Relaxed crystal structures

CdGeO3 (I-42d), relaxed in r2SCAN:
{"group": "I-42d", "cell": {"a": 5.132, "c": 24.103}, "sites": [["Cd", "4a", 0, 0, 0], ["Cd", "4b", 0, 0, 0.5], ["Ge", "8c", 0, 0, 0.1612], ["O", "8d", 0.1728, 0.25, 0.125], ["O", "16e", 0.798, 0.3079, 0.0473]]}

CdGeO3 (R32), relaxed in r2SCAN:
{"group": "R32", "cell": {"a": 13.308, "c": 6.801}, "sites": [["Cd", "9e", 0.2417, 0, 0.5], ["Ge", "9d", 0.139, 0, 0], ["O", "9d", 0.8755, 0, 0], ["O", "18f", 0.2071, 0.9787, 0.2006]]}

CdGeO3 (P21/c), relaxed in r2SCAN:
{"group": "P2_1/c", "cell": {"a": 6.875, "b": 4.74, "c": 11.545, "beta": 128.19}, "sites": [["Cd", "4e", 0.1117, 0.9995, 0.9062], ["Ge", "4e", 0.3225, 0.5055, 0.2037], ["O", "4e", 0.1288, 0.7429, 0.0652], ["O", "4e", 0.1923, 0.3259, 0.2721], ["O", "4e", 0.44, 0.2378, 0.152]]}

CdGeO3 (I-4), relaxed in r2SCAN:
{"group": "I-4", "cell": {"a": 10.433, "c": 5.765}, "sites": [["Cd", "8g", 0.1904, 0.6385, 0.1247], ["Ge", "8g", 0.1937, 0.952, 0.0834], ["O", "8g", 0.1186, 0.1002, 0.148], ["O", "8g", 0.2029, 0.8412, 0.3046], ["O", "8g", 0.3357, 0.9817, 0.9352]]}

CdGeO3 (C222), relaxed in r2SCAN:
{"group": "C222", "cell": {"a": 12.163, "b": 4.871, "c": 5.4}, "sites": [["Cd", "2a", 0, 0, 0], ["Cd", "2c", 0.5, 0, 0.5], ["Ge", "4e", 0.3262, 0, 0], ["O", "4k", 0.25, 0.25, 0.1651], ["O", "8l", 0.0962, 0.3041, 0.7911]]}

Cd2GeO4 (I-42d), relaxed in r2SCAN:
{"group": "I-42d", "cell": {"a": 7.644, "c": 6.891}, "sites": [["Cd", "8d", 0.1952, 0.25, 0.125], ["Ge", "4b", 0, 0, 0.5], ["O", "16e", 0.3005, 0.5202, 0.1266]]}

CdGeO3 (I-4), relaxed in r2SCAN:
{"group": "I-4", "cell": {"a": 11.226, "c": 6.078}, "sites": [["Cd", "8g", 0.155, 0.8296, 0.3892], ["Ge", "8g", 0.1623, 0.0872, 0.0922], ["O", "8g", 0.0155, 0.1464, 0.131], ["O", "8g", 0.1997, 0.0246, 0.3422], ["O", "8g", 0.2446, 0.1934, 0.9525]]}

CdGeO3 (P41), relaxed in r2SCAN:
{"group": "P4_1", "cell": {"a": 7.967, "c": 6.131}, "sites": [["Cd", "4a", 0.3268, 0.9816, 0.641], ["Ge", "4a", 0.2455, 0.9353, 0.1171], ["O", "4a", 0.1557, 0.1397, 0.1399], ["O", "4a", 0.2165, 0.834, 0.363], ["O", "4a", 0.4356, 0.9627, -0.0153]]}
